Relaxed structures: P-1 In4Sn3O12(001) on R-3c Al2O3(0001)

2 cells of In4Sn3O12(001) on 4 of Al2O3(0001), with [110] along [10-10]; the film is strained by +2.3% and −0.1% in the plane and −0.9% along its normal. The learned potential PET-MAD placed the film on the substrate, for up to three pairs of terminations. DFT then relaxed up to 6 Å on each side of the interface, with the rest of the substrate held and the rest of the film rigid, and the same atoms of each slab alone.

The strained slab of P-1 In4Sn3O12(001) alone (32 In, 96 O and 24 Sn atoms), relaxed in r2SCAN+rVV10:
152
Lattice="0 8.2256 0 -9.4981 0 0 0 0 38.4" pbc="T T F"
O -0.22 0.568 7.648
O -4.969 4.681 7.648
O -6.177 1.883 7.8
O -1.428 5.996 7.8
Sn -7.96 1.102 8.194
Sn -3.211 5.215 8.194
O -2.04 3.439 8.358
O -6.789 7.551 8.358
In -4.971 0.385 8.697
In -0.222 4.498 8.697
O -8.188 3.14 8.968
O -3.439 7.253 8.968
In -5.872 3.59 9.203
In -1.123 7.703 9.203
O -4.33 2.06 9.772
O -9.079 6.173 9.773
O -8.258 0.611 10.155
O -3.509 4.723 10.154
Sn -2.554 2.897 10.269
Sn -7.303 7.01 10.269
O -1.508 1.187 10.491
O -6.257 5.301 10.491
O -0.77 3.923 10.832
O -5.518 8.036 10.832
In -8.623 2.466 11.091
In -3.873 6.579 11.09
O -1.724 6.822 11.25
O -6.474 2.71 11.25
Sn -5.094 1.47 12.109
Sn -0.345 5.583 12.109
O -3.282 2.542 12.156
O -8.031 6.654 12.155
In -1.693 0.537 12.569
In -6.442 4.65 12.569
O -9.232 1.438 12.793
O -8.469 4.047 12.776
O -4.482 5.551 12.793
O -3.72 8.16 12.775
O -6.122 0.367 13.658
O -5.386 3.008 13.653
O -1.373 4.479 13.658
O -0.636 7.121 13.653
In -3.4 3.913 13.83
In -8.149 8.026 13.83
Sn -0.011 2.978 14.324
Sn -4.76 7.091 14.324
O -1.763 1.796 14.355
O -6.512 5.908 14.355
O -8.086 1.747 15.119
O -3.337 5.86 15.119
In -5.868 2.021 15.417
In -1.119 6.134 15.417
O -4.297 0.438 15.63
O -9.046 4.551 15.63
O -3.665 3.154 15.861
O -8.414 7.266 15.861
Sn -2.567 1.445 16.235
Sn -7.316 5.558 16.235
O -0.789 2.334 16.733
O -6.33 3.782 16.659
O -5.538 6.447 16.733
O -1.581 7.895 16.659
In -8.697 0.857 17.009
In -3.948 4.97 17.009
O -6.495 1.195 17.299
O -1.746 5.308 17.299
O -3.325 1.133 18.146
In -0.321 3.937 18.051
O -8.074 5.246 18.146
In -5.07 8.05 18.051
Sn -6.46 2.959 18.579
Sn -1.711 7.072 18.579
O -8.409 2.398 18.73
O -4.497 3.781 18.675
O -3.66 6.511 18.73
O -9.246 7.893 18.675
O -5.412 1.522 19.72
O -1.502 2.906 19.659
O -0.663 5.635 19.72
O -6.251 7.019 19.659
Sn -3.451 2.343 19.812
Sn -8.2 6.455 19.812
O -1.825 0.049 20.248
O -6.574 4.162 20.248
In -0.09 1.369 20.336
In -4.839 5.481 20.336
O -3.417 4.108 21.086
O -8.166 8.221 21.086
In -5.963 0.33 21.382
In -1.214 4.442 21.382
O -3.582 1.514 21.73
O -9.122 2.964 21.667
O -8.331 5.627 21.73
O -4.373 7.077 21.667
Sn -7.34 3.855 22.156
Sn -2.591 7.968 22.156
O -6.237 2.15 22.528
O -1.488 6.263 22.528
O -0.863 0.743 22.766
O -5.612 4.855 22.766
In -4.04 3.278 22.968
In -8.789 7.391 22.968
O -1.82 3.555 23.274
O -6.569 7.668 23.274
O -8.143 3.503 24.037
O -3.395 7.616 24.037
Sn -0.398 2.319 24.063
Sn -5.147 6.432 24.063
In -6.51 1.39 24.559
In -1.761 5.502 24.559
O -8.534 0.817 24.734
O -4.521 2.293 24.732
O -3.785 4.93 24.734
O -9.27 6.406 24.732
O -1.423 1.224 25.625
O -0.687 3.865 25.62
O -6.172 5.337 25.625
O -5.436 7.978 25.62
In -3.463 0.641 25.833
In -8.212 4.754 25.833
O -6.618 2.739 26.247
O -1.869 6.852 26.247
Sn -4.803 3.817 26.281
Sn -0.054 7.93 26.281
O -3.428 2.565 27.144
O -8.177 6.678 27.144
In -1.279 2.816 27.313
In -6.028 6.929 27.313
O -9.137 1.356 27.571
O -4.388 5.469 27.571
O -8.397 4.09 27.909
O -3.648 8.203 27.909
Sn -7.349 2.377 28.132
Sn -2.6 6.49 28.132
O -6.391 0.553 28.255
O -1.642 4.666 28.255
O -5.571 3.204 28.644
O -0.822 7.316 28.644
In -4.036 1.679 29.208
In -8.785 5.792 29.208
O -1.721 2.132 29.44
O -6.47 6.245 29.44
In -0.187 0.772 29.712
In -4.936 4.885 29.712
O -7.87 1.837 30.049
O -3.12 5.949 30.049
Sn -6.689 0.059 30.218
Sn -1.94 4.171 30.218
O -3.729 3.394 30.612
O -8.478 7.507 30.612
O -4.926 0.588 30.763
O -0.177 4.701 30.763

The interface (64 Al, 32 In, 192 O and 24 Sn atoms), relaxed in r2SCAN+rVV10:
312
Lattice="0 8.2256 0 -9.4981 0 0 0 0 56" pbc="T T F"
Al -4.748 2.742 7.463
Al 0.001 2.742 7.463
Al -7.123 6.855 7.463
Al -2.374 6.855 7.463
O -6.249 0.062 7.656
O -1.5 0.062 7.656
O -8.694 1.268 7.656
O -3.945 1.268 7.656
O -6.427 2.781 7.655
O -1.678 2.781 7.655
O -8.623 4.175 7.656
O -3.874 4.175 7.656
O -6.32 5.381 7.656
O -1.571 5.381 7.656
O -8.802 6.894 7.655
O -4.053 6.894 7.655
Al -7.123 1.37 8.538
Al -2.374 1.37 8.538
Al -4.749 5.483 8.538
Al 0 5.483 8.538
Al -4.749 0 8.802
Al 0 0 8.802
Al -7.123 4.112 8.802
Al -2.374 4.112 8.802
O -7.861 0.089 9.803
O -3.112 0.089 9.803
O -5.646 1.371 9.804
O -0.896 1.371 9.804
O -7.864 2.649 9.802
O -3.115 2.649 9.802
O -5.486 4.202 9.803
O -0.737 4.202 9.803
O -8.02 5.484 9.804
O -3.271 5.484 9.804
O -5.489 6.762 9.802
O -0.74 6.762 9.802
Al -4.749 2.741 10.677
Al 0 2.741 10.677
Al -7.123 6.854 10.677
Al -2.375 6.854 10.677
Al -7.124 1.371 11.134
Al -2.375 1.371 11.134
Al -4.749 5.484 11.134
Al 0 5.484 11.134
O -8.771 1.482 11.98
O -4.022 1.482 11.98
O -6.203 2.742 11.98
O -1.454 2.742 11.98
O -8.771 4.001 11.98
O -4.022 4.001 11.98
O -6.396 5.595 11.98
O -1.647 5.595 11.98
O -8.578 6.855 11.98
O -3.829 6.855 11.98
O -6.396 8.114 11.98
O -1.647 8.114 11.98
Al -4.749 0 12.818
Al 0 0 12.818
Al -7.124 4.113 12.818
Al -2.375 4.113 12.818
Al -4.749 2.742 13.3
Al 0 2.742 13.3
Al -7.124 6.855 13.3
Al -2.375 6.855 13.3
O -8.044 0 14.139
O -3.295 0 14.139
O -5.476 1.26 14.139
O -0.727 1.26 14.139
O -7.851 2.853 14.139
O -3.102 2.853 14.139
O -5.669 4.113 14.139
O -0.92 4.113 14.139
O -7.851 5.372 14.139
O -3.102 5.372 14.139
O -5.476 6.966 14.139
O -0.727 6.966 14.139
Al -7.124 1.371 14.977
Al -2.375 1.371 14.977
Al -4.749 5.484 14.977
Al 0 5.484 14.977
Al -4.749 0 15.459
Al 0 0 15.459
Al -7.124 4.113 15.459
Al -2.375 4.113 15.459
O -6.396 0.111 16.297
O -1.647 0.111 16.297
O -8.578 1.371 16.297
O -3.829 1.371 16.297
O -6.396 2.631 16.297
O -1.647 2.631 16.297
O -8.771 4.224 16.297
O -4.022 4.224 16.297
O -6.203 5.484 16.297
O -1.454 5.484 16.297
O -8.771 6.743 16.297
O -4.022 6.743 16.297
Al -4.749 2.742 17.135
Al 0 2.742 17.135
Al -7.124 6.855 17.135
Al -2.375 6.855 17.135
Al -7.124 1.371 17.618
Al -2.375 1.371 17.618
Al -4.749 5.484 17.618
Al 0 5.484 17.618
O -5.476 1.482 18.456
O -0.727 1.482 18.456
O -8.044 2.742 18.456
O -3.295 2.742 18.456
O -5.476 4.001 18.456
O -0.727 4.001 18.456
O -7.851 5.595 18.456
O -3.102 5.595 18.456
O -5.669 6.855 18.456
O -0.92 6.855 18.456
O -7.851 8.114 18.456
O -3.102 8.114 18.456
Al -4.75 0.002 19.3
Al 0 0.009 19.303
Al -7.125 4.111 19.286
Al -2.368 4.097 19.27
Al -9.494 2.741 19.781
Al -4.752 2.71 19.763
Al -7.136 6.875 19.782
Al -2.375 6.864 19.783
O -3.829 4.087 20.539
O -4.011 1.25 20.636
O -8.772 1.27 20.613
O -6.393 2.844 20.629
O -1.616 2.849 20.627
O -8.588 4.136 20.605
O -6.382 5.423 20.632
O -1.613 5.381 20.606
O -8.792 6.965 20.609
O -6.224 0.002 20.691
O -1.5 0.007 20.683
O -4.07 6.949 20.66
Al -4.71 5.378 21.444
Al -9.484 5.505 21.514
Al -7.178 1.398 21.636
Al -2.361 1.396 21.683
Al -4.775 0.027 21.905
Al -0.027 0.037 21.923
Al -7.143 4.124 21.894
Al -2.332 4.122 21.85
O -3.301 5.442 22.602
O -7.938 0.106 22.739
O -3.056 2.747 22.687
O -5.56 4.329 22.722
O -8.043 5.443 22.747
O -0.843 1.359 22.849
O -5.569 1.452 22.793
O -7.843 2.725 22.771
O -0.755 6.789 22.8
O -3.24 0.105 22.876
O -0.785 4.211 22.858
Al -4.672 2.934 23.178
Al -2.487 6.812 23.245
Al -9.439 2.726 23.448
Al -7.309 6.87 23.402
O -5.571 7.162 23.351
In -0.294 5.42 24.622
In -5.386 0.558 24.755
O -4.506 2.592 24.913
O -2.305 6.189 24.893
O -8.139 6.709 25.006
O -9.226 3.413 25.206
O -7.275 1.114 25.483
O -1.081 0.58 26.207
O -6.082 4.914 26.164
Sn -8.688 8.141 26.254
In -7.504 3.065 26.407
Sn -4.433 3.827 26.408
In -2.49 7.179 26.639
O -4.597 8.028 26.596
O -0.571 6.126 26.88
O -5.67 2.505 27.343
O -3.716 5.43 27.516
O -3.095 2.75 27.635
In -5.771 6.449 27.639
O -8.601 1.533 27.698
In -1.144 2.042 27.802
O -7.799 7.08 27.855
O -7.692 4.172 28.305
O -2.692 0.126 28.402
Sn -4.444 1.305 28.392
Sn -9.162 5.516 28.538
O -1.1 4.11 28.988
O -5.817 0.048 29.095
In -8.054 0.443 29.407
In -3.308 4.508 29.389
O -5.545 5.603 29.708
O -0.18 7.068 29.73
O -4.829 2.909 29.773
O -0.813 1.507 29.89
Sn -6.62 3.899 30.136
Sn -1.901 8.054 30.273
O -7.626 2.159 30.633
O -2.877 6.272 30.633
O -3.669 0.711 30.707
O -8.418 4.823 30.707
In -0.51 3.347 30.983
In -5.259 7.46 30.983
O -2.712 3.685 31.274
O -7.461 7.798 31.274
In -4.136 2.314 32.025
In -8.886 6.427 32.025
O -5.882 3.623 32.12
O -1.133 7.736 32.12
Sn -7.496 1.336 32.553
O -9.459 2.158 32.649
Sn -2.747 5.449 32.553
O -4.71 6.27 32.649
O -5.546 0.775 32.705
O -0.797 4.888 32.705
O -2.955 1.283 33.633
O -7.704 5.396 33.633
O -3.794 4.012 33.694
O -8.543 8.124 33.694
Sn -1.007 0.72 33.786
Sn -5.756 4.832 33.786
O -7.381 2.539 34.223
O -2.632 6.652 34.223
In -9.117 3.858 34.31
In -4.368 7.971 34.31
O -1.04 2.485 35.06
O -5.789 6.598 35.06
In -3.243 2.819 35.357
In -7.992 6.932 35.357
O -4.833 1.341 35.642
O -0.084 5.453 35.642
O -5.625 4.004 35.704
O -0.876 8.117 35.704
Sn -6.615 2.232 36.13
Sn -1.866 6.344 36.13
O -7.718 0.527 36.502
O -2.969 4.639 36.502
O -8.344 3.232 36.74
O -3.595 7.345 36.74
In -0.417 1.655 36.942
In -5.166 5.768 36.942
O -2.638 1.932 37.249
O -7.387 6.045 37.249
Sn -4.059 0.696 38.038
O -5.812 1.88 38.011
Sn -8.808 4.809 38.038
O -1.063 5.993 38.011
In -2.697 3.879 38.533
In -7.446 7.992 38.533
O -9.435 0.67 38.706
O -0.672 3.307 38.708
O -4.686 4.783 38.706
O -5.421 7.42 38.708
O -3.771 2.242 39.594
O -7.784 3.713 39.6
O -8.52 6.355 39.594
O -3.035 7.826 39.6
In -5.756 3.147 39.772
In -1.008 7.26 39.772
O -7.394 1.03 40.297
Sn -9.145 2.213 40.265
O -2.645 5.142 40.297
Sn -4.396 6.325 40.265
O -1.071 0.981 41.061
O -5.82 5.094 41.061
In -3.289 1.255 41.358
In -8.038 5.368 41.358
O -0.111 3.785 41.572
O -4.86 7.898 41.572
O -5.492 2.388 41.803
O -0.743 6.5 41.803
Sn -6.589 0.679 42.177
Sn -1.84 4.792 42.177
O -2.827 3.017 42.6
O -7.576 7.129 42.6
O -8.368 1.568 42.675
O -3.619 5.681 42.675
In -0.46 0.091 42.951
In -5.209 4.204 42.951
O -2.65 0.424 43.242
O -7.399 4.537 43.242
In -8.83 3.176 44.001
In -4.081 7.289 44.001
O -5.802 0.403 44.089
O -1.052 4.516 44.089
Sn -2.734 2.176 44.477
Sn -7.483 6.289 44.477
O -4.658 3.035 44.601
O -9.407 7.147 44.601
O -0.769 1.678 44.725
O -5.518 5.791 44.725
O -7.642 2.103 45.536
O -2.893 6.216 45.536
O -3.737 0.768 45.666
O -8.486 4.881 45.666
Sn -5.69 1.61 45.833
Sn -0.941 5.723 45.833
In -9.055 0.582 46.216
O -2.613 3.356 46.151
In -4.306 4.695 46.216
O -7.362 7.469 46.151
O -5.727 3.351 47.008
O -0.978 7.464 47.008
In -7.769 3.81 47.345
In -3.02 7.923 47.345
O -5.606 0.592 47.665
O -9.126 2.178 47.725
O -0.856 4.705 47.665
O -4.377 6.291 47.725
Sn -1.515 2.853 47.763
Sn -6.264 6.965 47.763
O -2.534 1.395 48.491
O -7.283 5.507 48.491

The strained slab of P-1 In4Sn3O12(001) alone (32 In, 96 O and 24 Sn atoms), relaxed in r2SCAN+rVV10:
152
Lattice="0 8.2256 0 -9.4981 0 0 0 0 38.4" pbc="T T F"
O -4.154 2.478 7.314
O -8.903 6.591 7.314
In -5.377 0.971 7.904
O -7.449 1.072 7.859
In -0.628 5.084 7.904
O -2.701 5.185 7.861
Sn -4.083 3.891 8.701
Sn -8.832 8.004 8.701
O -1.245 0.468 8.771
O -9.461 3.409 8.834
O -5.995 4.581 8.77
O -4.712 7.522 8.834
In -7.434 2.943 9.216
In -2.685 7.056 9.217
O -5.55 2.079 9.726
O -0.801 6.191 9.726
O -8.586 1.287 10.24
In -1.075 2.115 10.228
O -3.836 5.399 10.239
In -5.824 6.228 10.228
O -3.079 2.78 10.281
O -7.827 6.892 10.281
O -2.879 0.012 10.996
O -7.628 4.125 10.995
Sn -4.403 1.362 11.204
Sn -9.152 5.474 11.204
O -5.844 0.025 11.669
O -1.094 4.138 11.67
In -8.021 0.376 11.983
In -3.272 4.489 11.982
O -0.914 1.523 12.393
O -4.894 2.963 12.357
O -5.663 5.636 12.393
O -0.145 7.075 12.357
Sn -6.661 3.924 12.826
Sn -1.912 8.036 12.826
O -7.669 2.154 13.246
O -2.92 6.267 13.246
O -3.712 0.705 13.32
O -8.461 4.818 13.32
In -0.552 3.342 13.596
In -5.301 7.454 13.596
O -2.755 3.679 13.886
O -7.504 7.792 13.886
In -4.179 2.308 14.638
In -8.928 6.421 14.638
O -5.925 3.617 14.733
O -1.175 7.73 14.733
Sn -7.538 1.331 15.166
Sn -2.789 5.443 15.166
O -5.589 0.77 15.317
O -0.003 2.152 15.262
O -0.84 4.882 15.317
O -4.752 6.265 15.262
O -2.998 1.277 16.246
O -7.747 5.39 16.246
O -3.837 4.006 16.307
O -8.586 8.119 16.307
Sn -1.049 0.714 16.399
Sn -5.798 4.827 16.399
O -7.424 2.534 16.835
O -2.675 6.646 16.835
In -9.159 3.853 16.923
In -4.41 7.966 16.923
O -1.083 2.48 17.673
O -5.832 6.593 17.673
In -3.286 2.814 17.969
In -8.035 6.927 17.969
O -4.876 1.335 18.254
O -5.667 3.998 18.317
O -0.127 5.448 18.254
O -0.918 8.111 18.317
Sn -6.658 2.226 18.743
Sn -1.909 6.339 18.743
O -7.761 0.521 19.115
O -3.012 4.634 19.115
O -8.386 3.227 19.353
O -3.637 7.34 19.353
In -0.46 1.649 19.555
In -5.209 5.762 19.555
O -2.68 1.927 19.861
O -7.429 6.039 19.861
O -5.855 1.875 20.624
O -1.106 5.987 20.624
Sn -4.102 0.69 20.65
Sn -8.851 4.803 20.65
In -2.739 3.874 21.146
In -7.488 7.987 21.146
O -9.477 0.664 21.319
O -0.715 3.302 21.32
O -4.728 4.777 21.319
O -5.464 7.414 21.32
O -3.814 2.237 22.207
O -7.827 3.708 22.212
O -8.563 6.35 22.207
O -3.078 7.821 22.212
In -5.799 3.142 22.385
In -1.05 7.255 22.385
O -7.436 1.024 22.91
Sn -9.188 2.207 22.878
O -2.687 5.137 22.91
Sn -4.439 6.32 22.878
O -1.113 0.975 23.674
O -5.862 5.088 23.674
In -3.331 1.25 23.971
In -8.08 5.362 23.971
O -0.154 3.78 24.185
O -4.903 7.893 24.185
O -5.535 2.382 24.416
O -0.785 6.495 24.416
Sn -6.632 0.674 24.789
Sn -1.883 4.787 24.789
O -2.87 3.011 25.213
O -7.619 7.124 25.213
O -8.411 1.562 25.287
O -3.662 5.675 25.287
In -0.502 0.086 25.563
In -5.251 4.199 25.563
O -2.693 0.419 25.855
O -7.442 4.532 25.855
In -8.873 3.171 26.614
In -4.124 7.283 26.614
O -5.844 0.398 26.702
O -1.095 4.511 26.702
Sn -2.776 2.17 27.09
Sn -7.526 6.283 27.09
O -4.7 3.029 27.214
O -9.45 7.142 27.214
O -0.812 1.672 27.338
O -5.561 5.785 27.338
O -7.685 2.098 28.149
O -2.935 6.21 28.149
O -3.78 0.763 28.279
O -8.529 4.875 28.279
Sn -5.733 1.604 28.445
Sn -0.984 5.717 28.445
In -9.097 0.577 28.829
O -2.655 3.35 28.764
In -4.348 4.69 28.829
O -7.404 7.463 28.764
O -5.77 3.346 29.621
O -1.021 7.459 29.621
In -7.812 3.805 29.958
In -3.063 7.918 29.958
O -5.648 0.586 30.277
O -9.168 2.172 30.337
O -0.899 4.699 30.277
O -4.419 6.285 30.337
Sn -1.558 2.847 30.376
Sn -6.307 6.96 30.376
O -2.577 1.389 31.104
O -7.326 5.502 31.104

The interface (64 Al, 32 In, 192 O and 24 Sn atoms), relaxed in r2SCAN+rVV10:
312
Lattice="0 8.2256 0 -9.4981 0 0 0 0 53.76" pbc="T T F"
Al -4.748 2.742 6.611
Al 0.001 2.742 6.611
Al -7.123 6.855 6.611
Al -2.374 6.855 6.611
O -6.249 0.062 6.804
O -1.5 0.062 6.804
O -8.694 1.268 6.804
O -3.945 1.268 6.804
O -6.427 2.781 6.803
O -1.678 2.781 6.803
O -8.623 4.175 6.804
O -3.874 4.175 6.804
O -6.32 5.381 6.804
O -1.571 5.381 6.804
O -8.802 6.894 6.803
O -4.053 6.894 6.803
Al -7.123 1.37 7.686
Al -2.374 1.37 7.686
Al -4.749 5.483 7.686
Al 0 5.483 7.686
Al -4.749 0 7.95
Al 0 0 7.95
Al -7.123 4.112 7.95
Al -2.374 4.112 7.95
O -7.864 2.649 8.95
O -3.115 2.649 8.95
O -5.489 6.762 8.95
O -0.74 6.762 8.95
O -7.861 0.089 8.95
O -3.112 0.089 8.95
O -5.646 1.371 8.951
O -0.896 1.371 8.951
O -5.486 4.202 8.95
O -0.737 4.202 8.95
O -8.02 5.484 8.951
O -3.271 5.484 8.951
Al -4.749 2.741 9.825
Al 0 2.741 9.825
Al -7.123 6.854 9.825
Al -2.375 6.854 9.825
Al -7.124 1.371 10.282
Al -2.375 1.371 10.282
Al -4.749 5.484 10.282
Al 0 5.484 10.282
O -8.771 1.482 11.128
O -4.022 1.482 11.128
O -6.203 2.742 11.128
O -1.454 2.742 11.128
O -8.771 4.001 11.128
O -4.022 4.001 11.128
O -6.396 5.595 11.128
O -1.647 5.595 11.128
O -8.578 6.855 11.128
O -3.829 6.855 11.128
O -6.396 8.114 11.128
O -1.647 8.114 11.128
Al -4.749 0 11.966
Al 0 0 11.966
Al -7.124 4.113 11.966
Al -2.375 4.113 11.966
Al -4.749 2.742 12.448
Al 0 2.742 12.448
Al -7.124 6.855 12.448
Al -2.375 6.855 12.448
O -8.044 0 13.286
O -3.295 0 13.286
O -5.476 1.26 13.286
O -0.727 1.26 13.286
O -7.851 2.853 13.286
O -3.102 2.853 13.286
O -5.669 4.113 13.286
O -0.92 4.113 13.286
O -7.851 5.372 13.286
O -3.102 5.372 13.286
O -5.476 6.966 13.286
O -0.727 6.966 13.286
Al -7.124 1.371 14.124
Al -2.375 1.371 14.124
Al -4.749 5.484 14.124
Al 0 5.484 14.124
Al -4.749 0 14.607
Al 0 0 14.607
Al -7.124 4.113 14.607
Al -2.375 4.113 14.607
O -6.396 0.111 15.445
O -1.647 0.111 15.445
O -8.578 1.371 15.445
O -3.829 1.371 15.445
O -6.396 2.631 15.445
O -1.647 2.631 15.445
O -8.771 4.224 15.445
O -4.022 4.224 15.445
O -6.203 5.484 15.445
O -1.454 5.484 15.445
O -8.771 6.743 15.445
O -4.022 6.743 15.445
Al -4.749 2.742 16.283
Al 0 2.742 16.283
Al -7.124 6.855 16.283
Al -2.375 6.855 16.283
Al -7.124 1.371 16.766
Al -2.375 1.371 16.766
Al -4.749 5.484 16.766
Al 0 5.484 16.766
O -5.476 1.482 17.604
O -0.727 1.482 17.604
O -8.044 2.742 17.604
O -3.295 2.742 17.604
O -5.476 4.001 17.604
O -0.727 4.001 17.604
O -7.851 5.595 17.604
O -3.102 5.595 17.604
O -5.669 6.855 17.604
O -0.92 6.855 17.604
O -7.851 8.114 17.604
O -3.102 8.114 17.604
Al -7.131 4.125 18.403
Al -2.371 4.109 18.43
Al -4.744 8.219 18.442
Al -0.001 8.221 18.448
Al -9.495 2.732 18.929
Al -4.768 2.74 18.932
Al -2.369 6.838 18.908
Al -7.12 6.876 18.943
O -1.673 2.834 19.732
O -1.463 8.201 19.726
O -6.211 0.059 19.778
O -8.732 1.281 19.796
O -4.003 1.279 19.791
O -6.417 2.83 19.828
O -8.605 4.122 19.777
O -3.893 4.093 19.821
O -6.377 5.371 19.756
O -1.655 5.362 19.765
O -8.764 6.935 19.791
O -3.992 6.973 19.767
Al -2.334 1.343 20.632
Al -4.756 5.542 20.745
Al -7.13 1.371 20.823
Al -0.04 5.465 20.785
Al -7.164 4.13 20.946
Al -4.758 0.073 21.049
Al -2.382 4.08 21.024
Al -9.469 8.171 21.057
O -0.904 1.275 21.76
O -5.44 6.869 21.806
O -0.819 4.171 21.898
O -3.308 5.34 21.921
O -7.955 5.496 21.924
O -0.76 6.769 21.924
O -7.892 0.114 21.961
O -3.146 0.075 21.964
O -5.581 1.43 22.038
O -3.043 2.622 21.975
O -7.92 2.831 22.133
O -5.69 4.224 22.051
Al -2.438 6.737 22.382
Al -0.172 2.667 22.484
Al -4.676 2.888 22.474
Al -7.02 6.931 22.486
In -7.295 4.38 23.702
In -2.603 1.054 23.825
O -0.817 2.07 24.036
O -6.538 6.268 24.073
O -2.397 6.95 24.187
O -4.43 2.984 24.338
O -4.485 0.22 24.649
O -9.182 4.471 24.553
O -9.057 7.491 24.784
Sn -0.84 5.989 24.881
Sn -5.758 1.642 25.111
O -7.251 2.948 25.299
In -5.348 6.739 25.661
In -0.256 2.794 25.795
O -1.837 4.432 25.998
O -2.47 1.654 26.117
O -6.609 0.277 26.29
Sn -3.478 3.407 26.466
O -7.22 5.869 26.585
Sn -8.351 7.531 26.631
O -4.556 5.106 26.857
O -5.198 2.434 26.991
O -0.793 6.661 26.974
O -9.314 1.084 27.062
In -6.941 3.963 27.299
In -2.281 8.175 27.342
O -9.098 3.648 27.645
O -4.345 7.629 27.556
In -5.791 0.786 28.391
O -2.845 3.671 28.445
In -1.082 4.981 28.357
O -7.665 7.846 28.582
Sn -9.13 1.845 28.927
Sn -4.408 5.908 28.86
O -1.651 1.02 29.009
O -7.158 2.397 28.979
O -6.33 5.082 29.027
O -2.473 6.492 29.069
O -4.624 1.88 29.965
O -0.714 3.264 30.025
O -9.373 5.993 29.965
O -5.463 7.377 30.025
Sn -2.676 2.443 30.118
Sn -7.425 6.556 30.118
O -9.05 0.624 30.554
In -6.037 3.417 30.642
O -4.301 4.737 30.554
In -1.288 7.53 30.642
O -2.709 0.678 31.391
O -7.459 4.791 31.391
In -4.912 0.344 31.688
In -0.163 4.457 31.688
O -6.502 1.822 31.973
O -2.545 3.272 32.035
O -1.753 5.935 31.973
O -7.294 7.385 32.035
Sn -8.284 0.931 32.462
Sn -3.535 5.044 32.462
O -9.387 2.636 32.834
O -4.638 6.749 32.834
O -5.264 4.043 33.071
O -0.515 8.156 33.071
In -2.086 1.508 33.274
In -6.835 5.621 33.274
O -4.307 1.231 33.58
O -9.056 5.344 33.58
O -7.481 1.283 34.342
O -2.732 5.396 34.342
Sn -5.728 2.467 34.369
Sn -0.979 6.58 34.369
In -9.115 3.397 34.865
In -4.366 7.509 34.865
O -1.606 2.493 35.037
O -7.091 3.969 35.039
O -6.355 6.606 35.037
O -2.341 8.082 35.039
O -5.44 0.921 35.926
O -4.704 3.562 35.931
O -0.691 5.034 35.926
O -9.453 7.675 35.931
In -7.426 0.015 36.103
In -2.677 4.128 36.103
Sn -1.316 0.95 36.597
O -9.063 2.133 36.629
Sn -6.065 5.063 36.597
O -4.314 6.246 36.629
O -2.74 2.182 37.393
O -7.489 6.295 37.393
In -4.958 1.908 37.69
In -0.209 6.021 37.69
O -6.529 3.49 37.903
O -1.78 7.603 37.903
O -7.161 0.775 38.135
O -2.412 4.888 38.135
Sn -8.258 2.484 38.508
Sn -3.509 6.596 38.508
O -4.496 0.146 38.932
O -9.245 4.259 38.932
O -0.539 1.595 39.006
O -5.288 5.708 39.006
In -2.129 3.071 39.282
In -6.878 7.184 39.282
O -4.331 2.734 39.573
O -9.08 6.847 39.573
In -5.756 4.105 40.324
In -1.006 8.217 40.324
O -7.501 2.796 40.419
O -2.752 6.909 40.419
O -6.329 0.148 40.948
Sn -4.366 0.97 40.852
O -1.58 4.261 40.948
Sn -9.115 5.083 40.852
O -2.416 1.531 41.004
O -7.165 5.644 41.004
O -9.323 1.023 41.932
O -4.574 5.136 41.932
O -5.413 2.407 41.993
O -0.664 6.52 41.993
Sn -7.37 1.596 42.107
Sn -2.621 5.709 42.107
O -8.934 3.816 42.453
O -4.185 7.928 42.453
In -1.246 2.602 42.574
In -5.995 6.714 42.574
O -2.647 3.958 43.428
O -7.396 8.071 43.428
In -4.769 3.587 43.621
In -0.02 7.7 43.621
O -1.671 0.919 43.9
O -6.42 5.031 43.9
O -7.273 2.357 44.038
O -2.524 6.47 44.038
Sn -8.259 4.101 44.379
Sn -3.51 8.214 44.379
O -4.5 1.756 44.589
O -9.249 5.869 44.589
O -0.494 3.178 44.888
O -5.243 7.291 44.888
In -6.812 0.69 45.47
In -2.063 4.803 45.47
O -9.129 0.329 45.75
O -4.38 4.441 45.75
Sn -1.207 1.553 45.878
Sn -5.956 5.666 45.878
O -2.834 0.4 46.281
O -7.583 4.513 46.281
In -4.207 2.255 46.664
In -8.956 6.367 46.664
O -2.29 2.989 46.79
O -7.039 7.102 46.79
O -6.057 1.711 47.069
O -1.308 5.824 47.069
